Relaxed structures: P2/c Lu2WO6(001) on Pnma YAlO3(001)

1 cell of Lu2WO6(001) on 1 of YAlO3(001), with [010] along [100]; the film is strained by +1.9% and −1.3% in the plane and −0.1% along its normal. The learned potential PET-MAD placed the film on the substrate, for up to three pairs of terminations. DFT then relaxed up to 6 Å on each side of the interface, with the rest of the substrate held and the rest of the film rigid, and the same atoms of each slab alone.

The interface (14 Al, 16 Lu, 90 O, 8 W and 14 Y atoms), relaxed in r2SCAN+rVV10:
142
Lattice="5.3082 0 0 0 7.3587 0 0 0 53.76" pbc="T T F"
O 1.717 0.129 6.801
O 1.718 3.551 6.799
O 0.017 5.519 7.341
Y 2.765 1.843 7.636
Y 2.428 5.521 7.607
O 5.098 1.84 7.833
Al 0.158 3.725 7.763
Al 0.158 7.313 7.764
O 3.788 3.954 8.726
O 3.788 7.083 8.728
O 1.081 3.957 9.317
O 1.083 7.078 9.315
O 2.512 1.839 9.848
Y 5.016 5.519 10.194
Al 2.664 0.001 10.28
Y 0.253 1.84 10.335
Al 2.664 3.677 10.281
O 2.791 5.518 10.706
O 4.205 0.337 11.352
O 4.205 3.342 11.352
O 1.565 0.328 11.823
O 1.565 3.351 11.823
O 0.111 5.519 12.438
Y 2.93 1.84 12.806
Al 0 0 12.867
Al 0 3.679 12.867
Y 2.378 5.519 12.928
O 5.197 1.84 13.297
O 3.752 4.001 13.933
O 3.752 7.037 13.933
O 1.098 4.001 14.385
O 1.098 7.037 14.385
O 2.543 1.84 15.022
Y 5.032 5.519 15.39
Al 2.654 0 15.451
Y 0.276 1.84 15.512
Al 2.654 3.679 15.451
O 2.765 5.519 15.881
O 4.21 0.322 16.517
O 4.21 3.357 16.517
O 1.556 0.322 16.969
O 1.556 3.357 16.969
O 0.111 5.519 17.606
Al 0 0 18.035
Y 2.93 1.84 17.974
Al 0 3.679 18.035
Y 2.378 5.519 18.096
O 5.197 1.84 18.465
O 3.746 4.028 19.096
O 3.758 7.005 19.124
O 1.128 4.015 19.556
O 1.122 7.029 19.585
O 2.554 1.829 20.169
Y 5.009 5.514 20.504
Y 0.31 1.83 20.619
Al 2.666 0.022 20.725
Al 2.677 3.643 20.684
O 2.775 5.519 21.237
O 4.336 3.403 21.532
O 4.279 0.327 21.622
O 1.529 3.259 22.165
O 1.496 0.411 22.254
O 0.167 5.523 22.875
Al 5.246 3.755 23.036
Al 5.202 7.275 23.085
Y 2.364 5.362 23.527
Y 2.292 1.817 23.861
O 3.689 3.626 23.972
O 3.647 7.244 24.082
O 0.916 3.449 24.587
O 0.524 0.503 24.715
O 3.045 5.729 25.762
Lu 4.52 3.721 25.906
O 3.498 1.624 25.969
W 4.352 7.172 25.982
O 0.168 5.66 26.135
O 0.418 0.439 27.364
O 3.115 3.82 27.541
Lu 1.806 5.549 27.578
Lu 2.11 1.821 27.756
O 0.42 3.436 27.794
O 3.281 7.178 27.75
W 4.368 3.874 29.137
O 3.824 2.108 29.169
O 0.281 5.484 29.196
Lu 4.762 0.139 29.4
O 2.991 5.05 29.62
O 1.234 1.44 29.761
O 4.951 3.647 30.876
O 3.284 0.202 31.045
Lu 1.418 4.945 31.162
O 0.642 6.978 31.415
W 1.806 1.23 31.529
O 2.367 2.96 31.545
O 2.894 5.349 32.718
O 0.352 1.63 32.799
Lu 4.086 3.262 32.997
Lu 4.377 6.941 32.998
O 0.351 4.894 33.196
O 2.898 1.177 33.274
O 2.372 3.562 34.451
W 1.804 5.288 34.465
O 0.636 6.907 34.584
Lu 1.418 1.577 34.83
O 3.277 6.324 34.946
O 4.953 2.878 35.121
O 1.25 5.056 36.235
O 2.921 1.614 36.409
Lu 4.784 6.359 36.525
O 0.258 1.033 36.777
W 4.399 2.643 36.892
O 3.836 4.372 36.907
O 3.308 6.76 38.08
O 0.543 3.041 38.163
Lu 1.827 0.995 38.362
Lu 2.116 4.675 38.357
O 3.308 2.587 38.638
O 0.543 6.306 38.556
O 3.833 4.974 39.811
W 4.399 6.7 39.828
O 0.259 0.957 39.947
Lu 4.788 2.99 40.192
O 2.925 0.374 40.31
O 1.249 4.294 40.483
O 4.999 6.472 41.581
O 3.187 2.918 41.736
Lu 1.482 0.463 41.959
O 0.585 2.482 42.191
W 1.834 4.06 42.215
O 2.407 5.796 42.185
O 3.007 0.727 43.486
Lu 4.07 6.161 43.638
O 0.63 4.53 43.69
Lu 4.434 2.287 43.876
O 3.185 4.068 43.883
O 0.426 0.247 44.048
W 1.751 0.709 45.44
O 0.61 2.407 45.373
Lu 1.88 4.096 45.442
O 2.615 6.286 45.365
O 3.016 2.047 45.781
O 1.048 0.244 46.925

The strained slab of P2/c Lu2WO6(001) alone (16 Lu, 48 O and 8 W atoms), relaxed in r2SCAN+rVV10:
72
Lattice="5.3082 0 0 0 7.3587 0 0 0 35.84" pbc="T T F"
O 5.11 0.289 6.702
O 3.172 5.888 7.896
Lu 4.323 3.861 8.197
W 4.446 7.229 8.22
O 3.607 1.662 8.301
O 0.263 5.533 8.316
O 0.49 0.348 9.587
O 3.009 3.869 9.733
Lu 1.785 5.667 9.765
O 0.261 3.403 9.922
Lu 2.152 1.785 9.999
O 3.204 7.222 10.155
O 3.801 2.135 11.425
W 4.361 3.881 11.391
O 0.297 5.462 11.424
Lu 4.736 0.134 11.655
O 2.986 5.013 11.868
O 1.202 1.471 12.017
O 4.949 3.653 13.121
O 3.282 0.208 13.289
Lu 1.416 4.951 13.406
O 0.64 6.984 13.66
W 1.805 1.237 13.773
O 2.365 2.967 13.79
O 0.35 1.637 15.044
O 2.892 5.356 14.963
Lu 4.084 3.269 15.241
Lu 4.375 6.948 15.242
O 0.349 4.901 15.441
O 2.896 1.184 15.518
O 2.37 3.569 16.695
W 1.802 5.295 16.709
O 0.634 6.914 16.828
Lu 1.416 1.584 17.074
O 3.275 6.33 17.191
O 4.951 2.885 17.365
O 1.248 5.062 18.48
O 2.919 1.621 18.653
Lu 4.782 6.366 18.769
O 0.257 1.04 19.021
W 4.397 2.649 19.136
O 3.834 4.378 19.151
O 3.306 6.767 20.324
O 0.541 3.047 20.407
Lu 1.825 1.002 20.607
Lu 2.115 4.682 20.601
O 0.541 6.313 20.8
O 3.306 2.594 20.882
O 3.831 4.98 22.056
W 4.398 6.706 22.072
O 0.257 0.963 22.192
Lu 4.787 2.996 22.437
O 2.923 0.381 22.554
O 1.247 4.301 22.727
O 4.997 6.479 23.825
O 3.185 2.925 23.981
Lu 1.48 0.469 24.203
O 0.583 2.489 24.435
O 2.405 5.803 24.43
W 1.832 4.067 24.459
O 3.006 0.734 25.73
O 0.628 4.537 25.935
Lu 4.068 6.168 25.882
Lu 4.432 2.294 26.12
O 3.183 4.074 26.128
O 0.424 0.254 26.292
O 0.608 2.414 27.617
O 2.613 6.293 27.609
W 1.749 0.715 27.684
Lu 1.878 4.103 27.687
O 3.014 2.054 28.025
O 1.046 0.251 29.169

The interface (14 Al, 16 Lu, 90 O, 8 W and 14 Y atoms), relaxed in r2SCAN+rVV10:
142
Lattice="5.3082 0 0 0 7.3587 0 0 0 53.76" pbc="T T F"
O 3.392 0.106 7.09
O 1.704 3.605 7.178
O 0.145 5.619 7.691
Y 2.457 5.644 8.018
Y 2.761 1.975 8.076
Al 4.95 7.308 8.119
Al 0.192 3.791 8.162
O 5.194 1.831 8.284
O 3.8 3.99 9.048
O 3.868 6.945 9.473
O 1.193 7.127 9.504
O 1.087 3.94 9.744
O 2.57 1.857 10.305
Y 0.251 1.824 10.732
Al 2.662 3.687 10.746
Y 5.096 5.529 10.68
Al 2.661 7.352 10.751
O 2.75 5.495 11.193
O 4.232 3.365 11.773
O 4.185 0.361 11.871
O 1.52 0.319 12.216
O 1.568 3.343 12.28
O 0.111 5.519 12.898
Al 0 0 13.327
Y 2.93 1.84 13.266
Al 0 3.679 13.327
Y 2.378 5.519 13.388
O 5.197 1.84 13.757
O 3.752 4.001 14.393
O 3.752 7.037 14.393
O 1.098 4.001 14.845
O 1.098 7.037 14.845
O 2.543 1.84 15.482
Al 2.654 0 15.911
Al 2.654 3.679 15.911
Y 5.032 5.519 15.85
Y 0.276 1.84 15.972
O 2.765 5.519 16.341
O 4.21 0.322 16.977
O 4.21 3.357 16.977
O 1.556 0.322 17.429
O 1.556 3.357 17.429
O 0.111 5.519 18.066
Y 2.93 1.84 18.434
Al 0 0 18.495
Al 0 3.679 18.495
Y 2.378 5.519 18.556
O 5.197 1.84 18.925
O 3.735 3.986 19.519
O 3.752 7.031 19.54
O 1.116 3.979 19.996
O 1.121 7.061 20.069
O 2.538 1.814 20.699
Y 5.018 5.505 20.968
Al 2.721 0.006 21.139
Y 0.264 1.895 21.115
Al 2.685 3.658 21.077
O 2.745 5.522 21.512
O 4.362 0.206 22.017
O 4.287 3.481 21.994
O 1.605 3.43 22.599
O 1.842 0.189 23.003
O 0.08 5.544 23.228
Al 0.06 0.038 23.476
Al 5.182 3.661 23.568
Y 2.321 5.329 23.708
O 0.001 1.818 23.823
Y 2.249 2.084 24.294
O 3.689 3.802 24.631
O 1.048 3.934 25.102
O 5.22 7.084 25.281
O 2.929 1.168 26.271
Lu 4.726 3.903 26.473
W 4.435 0.186 26.844
O 3.576 5.799 26.765
O 0.059 1.838 26.955
O 3.289 3.481 28.103
O 0.531 6.975 28.077
Lu 1.859 1.849 28.236
O 0.573 3.98 28.481
Lu 2.23 5.531 28.46
O 3.313 0.235 28.609
W 4.473 3.487 29.788
O 3.925 5.246 29.825
O 0.364 1.888 29.874
Lu 4.841 7.231 30.142
O 3.037 2.414 30.279
O 1.308 5.921 30.462
O 5.025 3.724 31.56
O 3.358 7.169 31.729
Lu 1.493 2.426 31.846
O 0.716 0.393 32.099
O 2.442 4.411 32.229
W 1.881 6.141 32.212
O 2.969 2.022 33.402
O 0.427 5.74 33.483
Lu 4.452 0.429 33.681
Lu 4.16 4.109 33.68
O 0.425 2.477 33.88
O 2.972 6.194 33.958
W 1.878 2.082 35.148
O 2.447 3.809 35.135
O 0.711 0.464 35.267
Lu 1.492 5.794 35.513
O 3.352 1.047 35.63
O 5.028 4.493 35.804
O 1.324 2.315 36.919
O 2.996 5.757 37.093
Lu 4.858 1.012 37.208
O 0.333 6.338 37.461
O 3.91 2.999 37.591
W 4.473 4.728 37.575
O 3.382 0.611 38.764
O 0.618 4.33 38.847
Lu 2.191 2.696 39.041
Lu 1.902 6.376 39.046
O 0.617 1.065 39.239
O 3.382 4.784 39.321
W 4.474 0.671 40.512
O 3.907 2.397 40.495
O 0.334 6.414 40.631
Lu 4.863 4.381 40.876
O 3 6.997 40.994
O 1.324 3.077 41.166
O 5.032 0.904 42.26
O 3.358 4.404 42.523
Lu 1.457 6.952 42.576
W 1.908 3.318 42.927
O 0.727 4.912 42.867
O 2.415 1.552 42.962
O 0.433 2.894 44.166
O 2.943 6.61 44.257
Lu 4.201 1.321 44.458
Lu 4.479 4.885 44.588
O 0.394 6.924 44.595
O 2.876 3.311 44.699
W 1.894 6.397 45.838
Lu 1.252 2.734 46.215
O 0.775 4.929 46.215
O 4.711 1.976 46.34
O 3.309 5.508 46.467
O 1.952 0.612 46.659

The strained slab of P2/c Lu2WO6(001) alone (16 Lu, 48 O and 8 W atoms), relaxed in r2SCAN+rVV10:
72
Lattice="5.3082 0 0 0 7.3587 0 0 0 33.6" pbc="T T F"
O 4.38 6.158 6.621
O 3.038 1.264 6.767
O 1.614 4.838 6.871
O 0.276 1.875 7.038
Lu 5.112 4.053 6.989
W 4.461 0.398 7.402
O 3.478 3.488 8.48
Lu 1.883 1.91 8.623
O 0.676 7.227 8.62
Lu 2.158 5.48 8.736
O 3.431 0.217 8.983
O 0.64 3.9 9.017
W 4.458 3.48 10.24
O 3.961 5.26 10.191
O 0.319 1.883 10.318
Lu 4.92 7.196 10.617
O 2.978 2.422 10.657
O 1.333 5.889 10.903
O 5.033 3.718 12
O 3.366 7.163 12.169
Lu 1.501 2.42 12.286
O 0.724 0.387 12.539
O 2.45 4.405 12.669
W 1.889 6.135 12.652
O 2.977 2.016 13.842
O 0.435 5.734 13.923
Lu 4.46 0.423 14.122
Lu 4.168 4.103 14.12
O 0.433 2.471 14.32
O 2.98 6.188 14.398
W 1.886 2.076 15.588
O 2.455 3.803 15.575
O 0.719 0.458 15.708
Lu 1.5 5.788 15.954
O 3.36 1.041 16.07
O 5.036 4.487 16.245
O 1.332 2.309 17.359
O 3.004 5.751 17.533
Lu 4.866 1.006 17.649
O 0.341 6.332 17.901
O 3.918 2.993 18.031
W 4.481 4.722 18.016
O 3.39 0.605 19.204
O 0.626 4.324 19.287
Lu 2.199 2.69 19.481
Lu 1.91 6.37 19.486
O 0.625 1.059 19.68
O 3.39 4.778 19.762
O 3.915 2.391 20.935
W 4.482 0.665 20.952
O 0.342 6.408 21.071
Lu 4.871 4.375 21.316
O 3.008 6.991 21.434
O 1.332 3.071 21.607
O 5.04 0.898 22.7
O 3.366 4.398 22.963
Lu 1.465 6.946 23.017
O 0.735 4.906 23.307
O 2.423 1.546 23.403
W 1.916 3.312 23.367
O 0.441 2.888 24.606
O 2.951 6.604 24.698
Lu 4.209 1.315 24.898
Lu 4.487 4.879 25.029
O 0.402 6.918 25.035
O 2.884 3.305 25.14
W 1.902 6.391 26.278
Lu 1.26 2.728 26.655
O 0.783 4.923 26.655
O 4.719 1.97 26.78
O 3.317 5.502 26.907
O 1.96 0.606 27.099

The interface (14 Al, 16 Lu, 90 O, 8 W and 14 Y atoms), relaxed in r2SCAN+rVV10:
142
Lattice="5.3082 0 0 0 7.3587 0 0 0 53.76" pbc="T T F"
O 1.717 0.129 7.3
O 1.718 3.551 7.298
O 0.017 5.519 7.84
Y 2.765 1.843 8.136
Y 2.428 5.521 8.106
O 5.098 1.84 8.333
Al 0.158 3.725 8.262
Al 0.158 7.313 8.263
O 3.788 3.954 9.225
O 3.788 7.083 9.227
O 1.081 3.957 9.816
O 1.083 7.078 9.815
O 2.512 1.839 10.348
Y 5.016 5.519 10.694
Al 2.664 0.001 10.78
Y 0.253 1.84 10.834
Al 2.664 3.677 10.78
O 2.791 5.518 11.205
O 4.205 0.337 11.851
O 4.205 3.342 11.851
O 1.565 0.328 12.322
O 1.565 3.351 12.322
O 0.111 5.519 12.937
Y 2.93 1.84 13.305
Al 0 0 13.366
Al 0 3.679 13.366
Y 2.378 5.519 13.427
O 5.197 1.84 13.796
O 3.752 4.001 14.433
O 3.752 7.037 14.433
O 1.098 4.001 14.884
O 1.098 7.037 14.884
O 2.543 1.84 15.521
Y 5.032 5.519 15.89
Al 2.654 0 15.95
Y 0.276 1.84 16.011
Al 2.654 3.679 15.95
O 2.765 5.519 16.38
O 4.21 0.322 17.017
O 4.21 3.357 17.017
O 1.556 0.322 17.468
O 1.556 3.357 17.468
O 0.111 5.519 18.105
Al 0 0 18.534
Y 2.93 1.84 18.474
Al 0 3.679 18.534
Y 2.378 5.519 18.595
O 5.197 1.84 18.964
O 3.74 4.008 19.575
O 3.739 7.043 19.567
O 1.105 3.989 20.088
O 1.113 7.047 20.054
O 2.535 1.845 20.734
Y 5.021 5.536 21.03
Al 2.672 3.705 21.135
Al 2.691 7.342 21.131
Y 0.297 1.778 21.169
O 2.779 5.521 21.578
O 4.302 0.238 22.068
O 4.248 3.38 22.076
O 1.646 0.27 22.688
O 1.707 3.45 22.823
O 0.172 5.459 23.241
Al 0.012 3.623 23.472
Al 0.03 7.358 23.67
Y 2.929 1.811 23.763
O 5.27 1.852 23.868
Y 2.367 5.643 23.89
O 3.676 7.247 24.533
O 4.098 3.911 24.813
O 0.895 6.827 25.295
O 2.358 2.505 26.076
Lu 4.436 7.116 26.427
W 3.82 3.527 26.63
O 3.123 5.347 26.561
O 4.848 1.966 26.72
O 0.008 4.217 27.768
O 2.869 0.326 27.918
Lu 1.348 1.895 27.984
Lu 1.734 5.641 28.201
O 2.8 3.54 28.352
O 0.177 7.226 28.384
W 3.962 0.346 29.597
O 3.438 5.921 29.591
O 5.143 1.951 29.653
Lu 4.354 3.96 29.914
O 2.526 1.412 30.083
O 0.836 5.219 30.235
O 4.528 0.083 31.349
O 2.862 3.997 31.517
Lu 0.996 1.381 31.634
O 0.219 3.414 31.888
W 1.384 5.025 32.001
O 1.945 6.755 32.017
O 2.472 1.785 33.191
O 5.238 5.425 33.272
Lu 3.955 3.378 33.47
Lu 3.663 7.057 33.469
O 5.237 1.331 33.669
O 2.475 4.972 33.746
W 1.381 1.725 34.937
O 1.95 7.357 34.923
O 0.214 3.343 35.056
Lu 0.995 5.372 35.302
O 2.855 2.76 35.419
O 4.531 6.673 35.593
O 0.827 1.492 36.708
O 2.499 5.409 36.881
Lu 4.361 2.795 36.997
O 5.144 4.828 37.249
O 3.414 0.808 37.379
W 3.977 6.438 37.364
O 2.885 3.197 38.552
O 0.121 6.836 38.635
Lu 1.694 1.111 38.829
Lu 1.405 4.79 38.835
O 0.12 2.742 39.028
O 2.885 6.382 39.11
O 3.411 1.41 40.284
W 3.977 3.136 40.3
O 5.145 4.752 40.42
Lu 4.366 6.785 40.665
O 2.503 4.17 40.782
O 0.827 0.73 40.955
O 4.535 2.904 42.049
O 2.861 6.761 42.312
Lu 0.96 4.214 42.365
W 1.411 0.49 42.715
O 0.23 6.254 42.655
O 1.919 2.255 42.751
O 5.244 0.913 43.955
O 2.446 4.556 44.046
Lu 3.704 2.486 44.247
O 5.206 4.242 44.384
Lu 3.983 6.281 44.377
O 2.379 0.496 44.488
W 1.397 4.769 45.627
Lu 0.756 1.074 46.003
O 0.278 6.238 46.003
O 4.214 1.831 46.129
O 2.812 5.658 46.255
O 1.455 3.195 46.448
